Relaxed point defects in CdZn4Te5 (R3m)

Each is one defect in a periodic cell, named by the atoms that it adds and removes. Nearby atoms may have rearranged, and its site needn't be the most stable one. Unless it was free, the lattice is the bulk crystal's, which may come from another functional.

Cd in place of one Te atom (Cd8Te34Zn28, charge -1, atomic moments summing to 0.5 μB), relaxed in r2SCAN+rVV10:
70
Lattice="-8.7051 -7.5388 0 2.1763 -11.3082 0 0 -2.5129 17.8825" pbc="T T T"
Cd -2.279 -11.725 0.139
Cd -4.392 -7.541 0.135
Cd -1.943 -3.628 0.114
Cd -6.566 -11.306 0.172
Te -4.556 -13.041 1.105
Te 0.284 -12.305 1.063
Te -6.752 -8.678 1.072
Te 0.018 -5.373 1.1
Te -4.219 -4.935 1.129
Te -2.33 -9.087 1.152
Cd -6.616 -15.614 1.646
Zn -4.416 -12.642 3.738
Zn 0.017 -12.53 3.687
Zn -6.565 -8.782 3.687
Zn 0.023 -5.089 3.736
Zn -2.2 -8.84 3.772
Zn -4.373 -5.023 3.755
Zn -6.577 -16.281 4.026
Te -4.35 -17.602 4.648
Te -2.162 -13.807 4.579
Te -4.401 -10.099 4.569
Te -2.188 -6.317 4.597
Te -0.011 -2.548 4.576
Te -0.04 -10.077 4.713
Te -6.545 -13.757 4.859
Zn -2.189 -13.814 7.222
Zn -4.379 -10.059 7.21
Zn -2.173 -6.287 7.226
Zn -0.006 -2.511 7.214
Zn -4.349 -17.596 7.267
Zn -0.052 -10.07 7.326
Zn -6.547 -13.753 7.443
Te -6.539 -18.854 8.115
Te -4.344 -15.082 8.134
Te -2.231 -11.329 8.145
Te -4.337 -7.552 8.1
Te -2.177 -3.773 8.074
Te -6.541 -11.245 8.192
Te -0.022 -7.548 8.161
Zn -4.357 -7.528 10.731
Zn -2.176 -3.772 10.708
Zn -6.546 -18.857 10.755
Zn -4.348 -15.085 10.767
Zn -6.541 -11.3 10.812
Zn -2.239 -11.315 10.779
Zn -0.033 -7.537 10.789
Te -6.541 -16.339 11.599
Te -2.153 -16.334 11.59
Te -0.037 -12.581 11.569
Te -6.524 -8.789 11.589
Te -2.212 -8.8 11.627
Te -0.013 -5.029 11.632
Te -4.378 -12.592 11.671
Zn -6.548 -16.318 14.248
Zn -2.136 -16.3 14.233
Zn -0.008 -12.604 14.206
Zn -6.571 -8.794 14.211
Zn -4.381 -12.581 14.323
Zn -2.252 -8.796 14.273
Zn -0.016 -5.038 14.284
Te -4.325 -17.57 14.97
Te -0.043 -10.072 14.997
Te -0.014 -2.521 15.081
Te -6.553 -13.84 15.181
Te -2.183 -13.837 15.168
Te -4.402 -10.057 15.158
Te -2.178 -6.292 15.154
Cd -4.49 -18.339 17.677
Cd -6.448 -20.399 17.812
Cd -0.033 -10.633 17.753

Cd in place of one Te atom (Cd8Te34Zn28, charge -3, atomic moments summing to 0.5 μB), loosely relaxed in r2SCAN+rVV10:
70
Lattice="-8.7051 -7.5388 0 2.1763 -11.3082 0 0 -2.5129 17.8825" pbc="T T T"
Cd -4.436 -15.041 0.038
Cd -6.526 -11.429 0.017
Cd -2.218 -11.344 0.046
Cd 0.089 -7.517 0.042
Cd -4.357 -7.563 0.052
Te 0.006 -12.614 1.127
Te -6.519 -16.481 1.168
Te -6.524 -8.877 1.155
Te -2.138 -8.802 1.16
Te -4.391 -5.029 1.151
Te -4.349 -12.584 1.307
Te -0.018 -5.04 1.264
Cd -6.533 -13.683 3.174
Zn 0.009 -12.537 3.784
Zn -6.511 -8.838 3.833
Zn -2.161 -8.729 3.833
Zn -4.427 -5.022 3.823
Zn -6.537 -16.06 4.134
Te -4.386 -17.63 4.632
Te -2.113 -13.834 4.629
Te -0.007 -10.045 4.619
Te -2.224 -6.223 4.623
Te -0.012 -2.472 4.642
Te -4.299 -10.029 4.653
Zn -4.56 -12.731 4.826
Zn 0.257 -5.174 4.797
Zn -6.501 -13.781 5.882
Zn -4.328 -17.523 7.275
Zn -2.174 -13.924 7.265
Zn -4.435 -10.015 7.289
Zn -0.072 -10.003 7.261
Zn -2.151 -6.345 7.254
Zn 0.093 -2.447 7.282
Te -4.444 -15.016 8.017
Te 0.108 -7.492 7.981
Te -6.541 -18.791 8.114
Te -6.527 -11.382 8.056
Te -2.205 -11.342 8.078
Te -4.354 -7.519 8.148
Te -2.118 -3.783 8.099
Zn -4.341 -15.064 10.609
Zn -6.532 -11.245 10.629
Zn -0.004 -7.537 10.575
Zn -6.544 -18.808 10.723
Zn -2.207 -11.316 10.686
Zn -2.156 -3.769 10.708
Zn -4.345 -7.519 10.753
Te 0.026 -5.038 11.547
Te -6.526 -16.301 11.562
Te -2.171 -16.311 11.588
Te -4.37 -12.561 11.573
Te -0.008 -12.556 11.577
Te -6.533 -8.763 11.599
Te -2.158 -8.804 11.567
Zn -6.54 -16.317 14.181
Zn -2.184 -16.321 14.215
Zn -4.357 -12.559 14.195
Zn -0.011 -12.556 14.208
Zn -6.539 -8.771 14.224
Zn -2.183 -8.808 14.193
Zn -0.008 -5.055 14.164
Te -0.002 -2.545 15.013
Te -4.361 -17.575 15.088
Te -6.527 -13.82 15.075
Te -2.177 -13.814 15.087
Te -4.36 -10.054 15.095
Te 0.005 -10.052 15.081
Te -2.18 -6.297 15.053
Cd -8.685 -10.124 17.816
Cd -2.161 -6.359 17.878

Zn in place of one Te atom (Cd7Te34Zn29, charge -2), relaxed in r2SCAN+rVV10:
70
Lattice="-8.7051 -7.5388 0 2.1763 -11.3082 0 0 -2.5129 17.8825" pbc="T T T"
Cd -4.476 -15.894 0.066
Cd -4.458 -7.497 0.132
Cd -1.836 -3.571 0.14
Cd -2.267 -11.662 0.185
Cd -6.516 -11.317 0.228
Te -6.795 -8.681 1.035
Te -4.497 -13.049 1.083
Te 0.308 -12.254 1.052
Te -2.404 -9.025 1.145
Te 0.046 -5.401 1.065
Te -4.083 -4.924 1.143
Zn -6.661 -15.973 1.558
Zn -6.532 -8.757 3.639
Zn -4.368 -12.628 3.688
Zn 0.06 -12.489 3.674
Zn -2.179 -8.835 3.748
Zn 0.037 -5.067 3.674
Zn -4.309 -5.022 3.746
Zn -6.479 -16.221 3.839
Te -2.117 -13.792 4.568
Te -4.383 -10.089 4.559
Te -6.483 -6.271 4.633
Te -2.138 -6.314 4.613
Te 0.022 -2.532 4.559
Te 0.028 -10.023 4.661
Te -6.514 -13.745 4.776
Zn -4.318 -17.587 7.242
Zn -2.155 -13.802 7.2
Zn -4.375 -10.065 7.187
Zn -2.156 -6.293 7.226
Zn 0.004 -2.508 7.19
Zn -0.024 -10.051 7.264
Zn -6.529 -13.768 7.361
Te -6.517 -18.843 8.094
Te -4.321 -15.068 8.118
Te -2.202 -11.309 8.114
Te -4.323 -7.559 8.094
Te -2.159 -3.774 8.08
Te -6.534 -11.259 8.171
Te 0.007 -7.543 8.152
Zn -6.537 -18.824 10.737
Zn -2.23 -11.299 10.748
Zn -4.34 -7.522 10.721
Zn -2.176 -3.759 10.718
Zn -4.338 -15.073 10.757
Zn -6.534 -11.278 10.799
Zn -0.014 -7.534 10.783
Te -6.522 -16.322 11.628
Te -2.151 -16.328 11.602
Te -0.028 -12.554 11.554
Te -6.515 -8.759 11.581
Te -2.196 -8.79 11.62
Te -0.002 -5.02 11.623
Te -4.369 -12.573 11.661
Zn -0.038 -12.533 14.204
Zn -6.536 -8.728 14.216
Zn -6.527 -16.334 14.3
Zn -2.173 -16.293 14.262
Zn -4.371 -12.562 14.331
Zn -2.226 -8.762 14.283
Zn 0.003 -5.052 14.285
Te -0.054 -10.031 15.05
Te -0.01 -2.493 14.977
Te -4.317 -17.562 15.116
Te -4.39 -10.03 15.146
Te -6.534 -13.83 15.195
Te -2.175 -13.812 15.178
Te -2.176 -6.256 15.164
Cd -6.528 -20.31 17.614
Cd 0.042 -10.732 17.859

Zn in place of one Te atom (Cd7Te34Zn29, charge -4), relaxed in r2SCAN+rVV10:
70
Lattice="-8.7051 -7.5388 0 2.1763 -11.3082 0 0 -2.5129 17.8825" pbc="T T T"
Cd -6.502 -18.76 0.002
Cd -2.152 -3.783 0.005
Cd -4.432 -15.017 0.093
Cd -6.541 -11.421 0.11
Cd -4.351 -7.545 0.126
Cd 0.091 -7.489 0.098
Te 0.02 -12.548 1.137
Te -6.55 -8.838 1.178
Te -2.126 -8.81 1.168
Te -4.377 -4.998 1.177
Te -6.514 -16.357 1.3
Te -4.308 -12.539 1.289
Te -0.065 -5.005 1.284
Zn -6.535 -13.923 3.295
Zn -0.036 -12.595 3.814
Zn -6.509 -8.829 3.866
Zn -2.168 -8.728 3.85
Zn -4.407 -5.042 3.865
Zn -4.713 -12.734 4.413
Zn 0.345 -5.17 4.397
Te -4.388 -17.639 4.641
Zn -6.605 -16.003 4.557
Te -2.188 -13.842 4.64
Te -2.181 -6.22 4.637
Te -0.014 -2.486 4.649
Te -0.06 -10.111 4.654
Te -4.302 -10.044 4.652
Zn -6.556 -13.806 5.772
Zn -4.314 -17.514 7.267
Zn -2.186 -13.916 7.269
Zn -4.438 -10.042 7.279
Zn -0.08 -9.994 7.286
Zn -2.127 -6.342 7.262
Zn 0.103 -2.465 7.28
Te -4.435 -15.015 8.048
Te -6.526 -11.422 8.039
Te 0.109 -7.488 8.033
Te -6.528 -18.797 8.114
Te -2.208 -11.346 8.116
Te -4.345 -7.534 8.143
Te -2.116 -3.776 8.103
Zn -4.322 -15.071 10.621
Zn -6.527 -11.247 10.611
Zn -0.045 -7.56 10.61
Zn -6.512 -18.798 10.717
Zn -2.208 -11.333 10.72
Zn -4.339 -7.52 10.745
Zn -2.131 -3.776 10.709
Te -6.523 -16.298 11.587
Te -2.151 -16.314 11.594
Te -4.379 -12.567 11.604
Te 0.02 -12.554 11.578
Te -6.518 -8.765 11.617
Te -2.183 -8.826 11.615
Te 0.043 -5.046 11.567
Zn -6.525 -16.319 14.214
Zn -2.184 -16.317 14.217
Zn -4.37 -12.562 14.23
Zn 0.021 -12.53 14.205
Zn -6.519 -8.762 14.245
Zn -2.184 -8.811 14.242
Zn 0.009 -5.037 14.189
Te -2.148 -13.797 15.048
Te -4.347 -17.569 15.125
Te -6.53 -13.827 15.134
Te -4.357 -10.058 15.147
Te 0.015 -10.041 15.121
Te -2.178 -6.28 15.057
Te 0.013 -2.526 15.054
Cd -2.221 -13.858 17.879

Zn in place of one Te atom (Cd7Te34Zn29, charge +1, atomic moments summing to 0.5 μB), relaxed in r2SCAN+rVV10:
70
Lattice="-8.7051 -7.5388 0 2.1763 -11.3082 0 0 -2.5129 17.8825" pbc="T T T"
Cd -6.568 -11.19 0.019
Cd -2.106 -3.72 0.047
Cd -2.212 -11.576 0.055
Cd -4.2 -7.508 0.081
Te -4.511 -12.769 1.101
Te 0.229 -12.425 1.11
Te -2.062 -8.971 1.143
Te -6.566 -8.626 1.113
Te 0.057 -5.151 1.148
Te -4.436 -4.916 1.101
Zn -6.591 -16.282 1.649
Zn -4.362 -12.58 3.747
Zn -4.37 -4.995 3.743
Zn 0.016 -12.547 3.751
Zn -6.548 -8.765 3.754
Zn -2.177 -8.793 3.781
Zn -0.007 -5.033 3.795
Zn -6.579 -16.305 4.087
Te -2.164 -13.802 4.59
Te -4.368 -10.058 4.565
Te -2.197 -6.281 4.588
Te 0.007 -2.517 4.603
Te -4.341 -17.58 4.652
Te -6.531 -13.777 4.702
Te -0.042 -10.076 4.7
Zn -2.167 -13.805 7.24
Zn -4.368 -10.045 7.225
Zn -2.185 -6.281 7.236
Zn -4.36 -17.584 7.313
Zn -6.536 -13.814 7.348
Zn -0.01 -10.056 7.348
Zn -0.005 -2.526 7.251
Te -6.525 -18.867 8.12
Te -4.332 -15.07 8.116
Te -6.527 -11.298 8.119
Te -2.203 -11.309 8.114
Te -4.34 -7.547 8.102
Te -0.016 -7.537 8.127
Te -2.179 -3.779 8.094
Zn -2.205 -11.312 10.748
Zn -4.332 -7.535 10.742
Zn -2.176 -3.766 10.734
Zn -6.53 -18.853 10.758
Zn -4.331 -15.078 10.753
Zn -6.529 -11.315 10.752
Zn -0.012 -7.524 10.762
Te -6.524 -16.332 11.572
Te -2.157 -16.346 11.603
Te -4.356 -12.578 11.62
Te -0.013 -12.568 11.576
Te -6.506 -8.802 11.571
Te -2.165 -8.808 11.613
Te 0 -5.019 11.607
Zn -6.51 -16.315 14.193
Zn -2.145 -16.328 14.24
Zn -0.005 -12.602 14.197
Zn -6.496 -8.809 14.183
Zn -2.189 -8.805 14.25
Zn 0.002 -5.049 14.244
Zn -4.342 -12.564 14.255
Te -4.349 -17.612 15.035
Te 0.037 -10.081 15.036
Te 0.026 -2.505 15.036
Te -6.521 -13.827 15.099
Te -2.167 -13.844 15.12
Te -4.335 -10.062 15.135
Te -2.158 -6.299 15.122
Cd -6.422 -20.899 17.78
Cd -4.666 -17.865 17.78
Cd 0.077 -10.173 17.802

Zn in place of one Te atom (Cd7Te34Zn29, charge -1, atomic moments summing to 0.5 μB), relaxed in r2SCAN+rVV10:
70
Lattice="-8.7051 -7.5388 0 2.1763 -11.3082 0 0 -2.5129 17.8825" pbc="T T T"
Cd -2.252 -11.679 0.139
Cd -6.544 -11.271 0.148
Cd -4.348 -7.531 0.122
Cd -1.954 -3.641 0.112
Te -4.528 -12.981 1.09
Te 0.304 -12.307 1.051
Te -2.256 -9.038 1.132
Te -6.72 -8.646 1.059
Te 0.047 -5.322 1.104
Te -4.25 -4.924 1.117
Zn -6.614 -15.975 1.64
Zn -4.372 -12.615 3.718
Zn 0.053 -12.49 3.686
Zn -6.539 -8.756 3.681
Zn 0.025 -5.063 3.736
Zn -4.365 -5.014 3.748
Zn -2.177 -8.824 3.757
Zn -6.549 -16.228 3.933
Te -4.344 -17.58 4.644
Te -2.126 -13.789 4.564
Te -4.378 -10.075 4.554
Te -2.177 -6.299 4.589
Te 0.014 -2.525 4.57
Te -0.005 -10.04 4.695
Te -6.519 -13.739 4.798
Zn -2.157 -13.801 7.207
Zn -4.369 -10.054 7.194
Zn -2.171 -6.283 7.219
Zn 0.004 -2.502 7.207
Zn -4.325 -17.589 7.259
Zn -0.025 -10.05 7.304
Zn -6.532 -13.768 7.391
Te -6.519 -18.843 8.105
Te -4.32 -15.07 8.118
Te -2.205 -11.311 8.118
Te -4.324 -7.556 8.097
Te -0.008 -7.534 8.146
Te -2.16 -3.77 8.075
Te -6.529 -11.256 8.163
Zn -6.533 -18.836 10.743
Zn -4.336 -7.526 10.729
Zn -2.173 -3.763 10.712
Zn -4.332 -15.076 10.753
Zn -6.53 -11.286 10.788
Zn -2.226 -11.306 10.75
Zn -0.017 -7.533 10.776
Te -6.524 -16.325 11.601
Te -2.146 -16.334 11.597
Te -0.022 -12.563 11.562
Te -6.51 -8.775 11.576
Te -2.188 -8.799 11.627
Te 0 -5.022 11.614
Te -4.365 -12.579 11.654
Zn -2.143 -16.306 14.244
Zn -0.008 -12.571 14.203
Zn -6.538 -8.78 14.196
Zn -6.53 -16.332 14.254
Zn -4.351 -12.576 14.309
Zn -2.223 -8.785 14.279
Zn 0.009 -5.051 14.264
Te -4.321 -17.585 15.031
Te -0.023 -10.062 15.048
Te 0.003 -2.514 15.025
Te -4.377 -10.053 15.147
Te -2.161 -6.278 15.149
Te -6.526 -13.839 15.162
Te -2.161 -13.834 15.163
Cd -6.439 -20.445 17.723
Cd -4.579 -18.223 17.789
Cd 0.101 -10.542 17.839

Zn in place of one Te atom (Cd7Te34Zn29, charge -3, atomic moments summing to 0.5 μB), loosely relaxed in r2SCAN+rVV10:
70
Lattice="-8.7051 -7.5388 0 2.1763 -11.3082 0 0 -2.5129 17.8825" pbc="T T T"
Cd -6.455 -18.533 0.116
Cd -4.424 -15.05 0.073
Cd -6.575 -11.337 0.082
Cd -4.315 -7.519 0.084
Cd 0.157 -7.431 0.115
Cd -2.05 -3.761 0.061
Te -4.196 -12.44 0.988
Te 0.105 -12.498 1.123
Te -4.327 -4.962 1.141
Te -6.533 -8.767 1.151
Te -2.083 -8.74 1.163
Te 0.022 -4.983 1.395
Te -6.482 -16.166 1.528
Zn -4.386 -12.585 3.679
Zn -0.001 -12.558 3.776
Zn -6.487 -8.817 3.813
Zn -2.17 -8.724 3.835
Zn -4.386 -5.01 3.804
Zn -6.339 -13.819 3.901
Zn 0.267 -5.12 4.357
Te -2.161 -13.813 4.594
Te -4.296 -10.07 4.595
Te -2.21 -6.228 4.647
Te 0.007 -2.452 4.637
Zn -6.526 -16.103 4.659
Te -0.063 -10.096 4.668
Te -6.492 -6.341 4.662
Zn -7.194 -14.09 6.147
Zn -2.254 -13.924 7.241
Zn -4.47 -10.135 7.233
Zn -4.332 -17.538 7.291
Zn -0.135 -10.107 7.287
Zn -2.267 -6.351 7.263
Zn 0.047 -2.494 7.268
Te -4.489 -15.034 8.018
Te -6.587 -11.498 7.976
Te -6.557 -18.824 8.103
Te -2.264 -11.398 8.128
Te -4.414 -7.621 8.137
Te -0.09 -7.598 8.102
Te -2.182 -3.797 8.08
Zn -4.321 -15.095 10.6
Zn -6.534 -11.315 10.573
Zn -6.516 -18.827 10.712
Zn -2.212 -11.345 10.74
Zn -4.352 -7.58 10.747
Zn -0.006 -7.541 10.715
Zn -2.168 -3.791 10.698
Te -2.164 -16.363 11.579
Te -6.509 -16.325 11.588
Te -4.387 -12.598 11.586
Te 0.019 -12.568 11.568
Te -6.536 -8.828 11.592
Te -2.165 -8.833 11.625
Te 0.019 -5.029 11.591
Zn -6.516 -16.322 14.222
Zn -2.167 -16.343 14.218
Zn -4.376 -12.563 14.218
Zn 0.053 -12.532 14.197
Zn -6.545 -8.802 14.23
Zn -0.007 -5.01 14.232
Zn -2.178 -8.81 14.26
Te -2.135 -13.796 14.984
Te -4.342 -17.599 15.106
Te -6.537 -13.822 15.114
Te -4.356 -10.063 15.124
Te 0.028 -10.042 15.14
Te -2.165 -6.289 15.104
Te 0.009 -2.507 15.141
Cd -2.019 -13.719 17.782

One interstitial Zn atom (Cd16Te80Zn65, charge +2), relaxed in r2SCAN+rVV10:
161
Lattice="-17.4102 0 0 -8.7051 -15.0776 0 -8.7051 5.0259 17.8825" pbc="T T T"
Te -15.241 -8.792 1.143
Te -17.428 -12.586 1.154
Te -13.052 -12.579 1.152
Te -21.736 -12.549 1.161
Te -8.752 -12.543 1.158
Te -19.621 -8.793 1.156
Te -10.859 -8.777 1.157
Te -6.534 -8.756 1.18
Te -17.437 -5.008 1.161
Te -13.052 -4.997 1.157
Te -8.703 -5.02 1.158
Te -4.362 -5.023 1.154
Te -15.227 -1.293 1.162
Te -10.839 -1.28 1.178
Te -6.523 -1.256 1.155
Te -2.209 -1.276 1.177
Zn -23.952 -13.814 1.89
Zn -17.407 -12.543 3.786
Zn -13.072 -12.541 3.784
Zn -23.942 -8.771 3.807
Zn -19.575 -8.792 3.79
Zn -15.245 -8.792 3.772
Zn -10.9 -8.788 3.791
Zn -21.767 -5.017 3.779
Zn -17.404 -5.045 3.797
Zn -13.068 -5.039 3.793
Zn -8.703 -5.023 3.785
Zn -19.606 -1.257 3.802
Zn -10.858 -1.261 3.805
Zn -6.528 -1.253 3.78
Zn -26.205 -12.508 3.868
Zn -21.686 -12.515 3.867
Zn -15.234 -1.348 3.872
Te -26.121 -10.019 4.644
Te -21.767 -10.023 4.645
Te -17.412 -10.046 4.626
Te -13.07 -10.041 4.621
Te -23.938 -6.272 4.634
Te -19.593 -6.28 4.614
Te -15.235 -6.289 4.63
Te -10.884 -6.277 4.617
Te -21.769 -2.513 4.628
Te -17.436 -2.526 4.641
Te -13.033 -2.524 4.643
Te -8.696 -2.516 4.632
Te -10.862 1.246 4.644
Te -19.616 1.251 4.643
Te -15.241 1.259 4.644
Te -6.534 1.262 4.61
Zn -6.53 1.267 7.25
Zn -26.135 -10.041 7.284
Zn -21.745 -10.036 7.286
Zn -17.406 -10.049 7.26
Zn -13.064 -10.049 7.255
Zn -23.933 -6.281 7.271
Zn -19.58 -6.283 7.252
Zn -15.231 -6.285 7.265
Zn -10.887 -6.276 7.257
Zn -21.762 -2.514 7.264
Zn -17.411 -2.526 7.28
Zn -13.059 -2.528 7.282
Zn -8.707 -2.506 7.269
Zn -19.599 1.261 7.284
Zn -10.866 1.266 7.285
Zn -15.234 1.268 7.451
Te -28.3 -11.308 8.106
Te -23.94 -11.282 8.11
Te -19.582 -11.304 8.109
Te -15.234 -11.307 8.099
Te -26.117 -7.53 8.104
Te -21.757 -7.532 8.115
Te -17.409 -7.539 8.096
Te -13.056 -7.54 8.1
Te -23.942 -3.768 8.097
Te -19.589 -3.774 8.106
Te -15.235 -3.773 8.109
Te -10.878 -3.769 8.111
Te -21.77 -0.002 8.104
Te -17.421 -0.007 8.111
Te -13.047 -0.007 8.11
Te -8.7 0.003 8.113
Zn -28.284 -11.311 10.736
Zn -19.598 -11.309 10.737
Zn -15.237 -11.309 10.729
Zn -26.112 -7.538 10.735
Zn -21.763 -7.539 10.75
Zn -17.41 -7.537 10.723
Zn -13.059 -7.536 10.73
Zn -23.94 -3.77 10.722
Zn -19.589 -3.767 10.739
Zn -15.236 -3.763 10.74
Zn -10.881 -3.766 10.743
Zn -21.762 -0.001 10.736
Zn -8.705 -0.001 10.748
Zn -23.942 -11.306 10.757
Zn -17.41 -0.001 10.762
Zn -13.065 -0.002 10.761
Te -28.292 -8.798 11.567
Te -23.94 -8.795 11.587
Te -19.584 -8.799 11.574
Te -15.235 -8.796 11.572
Te -26.114 -5.026 11.575
Te -21.768 -5.024 11.576
Te -17.41 -5.027 11.571
Te -13.063 -5.025 11.572
Te -23.938 -1.261 11.576
Te -19.59 -1.257 11.585
Te -15.237 -1.258 11.594
Te -10.885 -1.256 11.587
Te -21.762 2.515 11.57
Te -17.41 2.512 11.589
Te -13.063 2.512 11.587
Te -8.713 2.517 11.572
Zn -28.272 -8.819 14.185
Zn -23.938 -8.796 14.216
Zn -19.609 -8.819 14.194
Zn -15.233 -8.796 14.19
Zn -26.104 -5.017 14.198
Zn -21.788 -5.016 14.196
Zn -17.41 -5.006 14.192
Zn -13.075 -5.006 14.191
Zn -23.947 -1.279 14.199
Zn -19.591 -1.26 14.215
Zn -10.885 -1.259 14.218
Zn -15.235 -1.249 14.226
Zn -21.74 2.504 14.19
Zn -17.397 2.511 14.221
Zn -13.067 2.51 14.217
Zn -8.739 2.508 14.192
Te -30.469 -10.054 15.043
Te -17.409 -10.051 15.044
Te -28.306 -6.292 15.005
Te -19.587 -6.289 15.006
Te -15.241 -6.288 15.047
Te -23.946 1.265 15.009
Te -26.111 -10.057 15.066
Te -21.769 -10.059 15.067
Te -23.945 -6.287 15.077
Te -26.123 -2.515 15.08
Te -21.766 -2.512 15.077
Te -17.412 -2.511 15.066
Te -13.063 -2.512 15.067
Te -19.579 1.255 15.064
Te -15.233 1.255 15.08
Te -10.893 1.252 15.067
Cd -28.142 -6.191 17.756
Cd -19.75 -6.172 17.756
Cd -15.241 -6.164 17.817
Cd -23.953 1.079 17.762
Cd -21.648 4.965 17.813
Cd -8.801 4.964 17.814
Cd -21.774 -10.058 17.855
Cd -23.946 -6.282 17.872
Cd -26.127 -2.511 17.873
Cd -21.768 -2.502 17.872
Cd -17.403 -2.482 17.851
Cd -13.066 -2.489 17.853
Cd -19.567 1.246 17.85
Cd -10.908 1.249 17.853
Cd -15.236 1.263 17.871
Cd -17.385 5.014 17.853

Te in place of one Cd atom (Cd15Te81Zn64, charge +2), relaxed in r2SCAN+rVV10:
160
Lattice="-17.4102 0 0 -8.7051 -15.0776 0 -8.7051 5.0259 17.8825" pbc="T T T"
Te -17.423 0.009 0.172
Te -15.223 -8.803 1.15
Te -6.548 -8.812 1.147
Te -13.056 -5.006 1.143
Te -8.706 -5.038 1.146
Te -4.341 -5.005 1.148
Te -10.906 -1.272 1.148
Te -21.774 -12.56 1.172
Te -17.415 -12.579 1.154
Te -13.063 -12.593 1.172
Te -19.593 -8.79 1.153
Te -10.867 -8.817 1.153
Te -17.393 -5.025 1.173
Te -6.519 -1.283 1.157
Te -8.717 -12.453 1.278
Te -15.141 -1.304 1.251
Te -2.275 -1.324 1.289
Zn -21.738 -12.556 3.81
Zn -17.416 -12.556 3.781
Zn -13.087 -12.561 3.808
Zn -23.917 -8.801 3.779
Zn -19.578 -8.801 3.779
Zn -15.242 -8.801 3.776
Zn -10.889 -8.804 3.788
Zn -17.403 -5.051 3.811
Zn -21.748 -5.049 3.78
Zn -13.053 -5.048 3.778
Zn -8.703 -5.034 3.772
Zn -10.863 -1.252 3.782
Zn -6.528 -1.252 3.791
Zn -15.233 -1.26 3.948
Zn -26.118 -12.579 3.991
Zn -19.579 -1.255 3.991
Te -21.756 -10.053 4.626
Te -17.411 -10.054 4.622
Te -13.061 -10.054 4.623
Te -26.109 -10.04 4.637
Te -23.937 -6.289 4.604
Te -19.581 -6.291 4.624
Te -15.224 -6.291 4.629
Te -10.875 -6.293 4.607
Te -21.774 -2.533 4.64
Te -13.037 -2.53 4.631
Te -8.699 -2.522 4.609
Te -10.877 1.248 4.631
Te -6.541 1.25 4.629
Te -17.405 -2.541 4.673
Te -19.612 1.266 4.686
Te -15.212 1.262 4.67
Zn -23.937 -6.285 7.244
Zn -10.872 -6.289 7.245
Zn -8.702 -2.521 7.247
Zn -26.112 -10.053 7.288
Zn -21.763 -10.052 7.262
Zn -17.408 -10.055 7.256
Zn -13.056 -10.055 7.26
Zn -19.584 -6.283 7.26
Zn -15.227 -6.285 7.269
Zn -21.763 -2.519 7.289
Zn -17.402 -2.514 7.321
Zn -13.052 -2.519 7.282
Zn -15.231 1.249 7.32
Zn -10.878 1.249 7.272
Zn -6.529 1.249 7.269
Zn -19.594 1.259 7.341
Te -28.292 -11.301 8.122
Te -23.935 -11.309 8.113
Te -19.588 -11.313 8.09
Te -15.232 -11.314 8.096
Te -26.11 -7.538 8.097
Te -21.766 -7.537 8.087
Te -17.409 -7.542 8.09
Te -13.047 -7.54 8.087
Te -23.942 -3.779 8.097
Te -19.586 -3.776 8.113
Te -15.225 -3.776 8.117
Te -10.873 -3.78 8.096
Te -21.771 -0.009 8.123
Te -17.41 -0.002 8.133
Te -13.053 -0.01 8.117
Te -8.704 -0.016 8.095
Zn -23.939 -11.309 10.747
Zn -19.592 -11.316 10.715
Zn -15.227 -11.313 10.722
Zn -26.108 -7.538 10.731
Zn -21.78 -7.528 10.714
Zn -17.408 -7.535 10.714
Zn -13.031 -7.527 10.714
Zn -23.939 -3.776 10.731
Zn -19.589 -3.77 10.746
Zn -10.878 -3.774 10.731
Zn -8.707 -0.029 10.722
Zn -28.278 -11.305 10.755
Zn -15.222 -3.767 10.751
Zn -21.761 -0.014 10.756
Zn -17.407 -0.003 10.767
Zn -13.055 -0.016 10.751
Te -19.6 -8.792 11.533
Te -15.217 -8.789 11.531
Te -8.706 2.494 11.539
Te -28.283 -8.793 11.585
Te -23.937 -8.798 11.581
Te -26.114 -5.03 11.583
Te -21.765 -5.028 11.582
Te -17.408 -5.03 11.574
Te -13.051 -5.029 11.585
Te -23.941 -1.268 11.587
Te -19.585 -1.264 11.595
Te -15.232 -1.262 11.598
Te -10.88 -1.268 11.587
Te -21.759 2.509 11.574
Te -17.404 2.511 11.596
Te -13.055 2.504 11.576
Zn -19.611 -8.781 14.145
Zn -15.185 -8.776 14.14
Zn -28.268 -8.781 14.211
Zn -23.95 -8.787 14.207
Zn -26.118 -5.026 14.213
Zn -21.785 -5.021 14.207
Zn -17.416 -5.016 14.194
Zn -13.034 -5.019 14.21
Zn -23.943 -1.282 14.213
Zn -19.585 -1.268 14.221
Zn -15.229 -1.261 14.226
Zn -10.876 -1.281 14.213
Zn -21.743 2.501 14.193
Zn -17.399 2.515 14.222
Zn -13.068 2.51 14.198
Zn -8.709 2.476 14.151
Te -17.396 -10.048 14.861
Te -30.464 -10.057 15.035
Te -21.753 -10.053 15.043
Te -19.588 -6.293 15.038
Te -15.238 -6.289 15.034
Te -23.941 1.259 15.03
Te -10.879 1.258 15.041
Te -26.111 -10.056 15.08
Te -28.29 -6.284 15.082
Te -23.942 -6.287 15.076
Te -26.115 -2.518 15.083
Te -21.761 -2.517 15.078
Te -17.408 -2.521 15.064
Te -13.057 -2.517 15.082
Te -19.579 1.25 15.06
Te -15.229 1.252 15.066
Cd -30.392 -9.977 17.802
Cd -21.827 -10.025 17.813
Cd -32.572 -6.264 17.802
Cd -19.686 -6.269 17.808
Cd -17.414 -2.51 17.85
Cd -28.253 1.173 17.811
Cd -23.953 1.179 17.798
Cd -19.563 1.247 17.845
Cd -28.278 -6.272 17.872
Cd -23.951 -6.288 17.868
Cd -26.108 -2.53 17.873
Cd -21.761 -2.514 17.871
Cd -13.059 -2.514 17.875
Cd -15.244 1.233 17.852
Cd -17.41 5.019 17.874
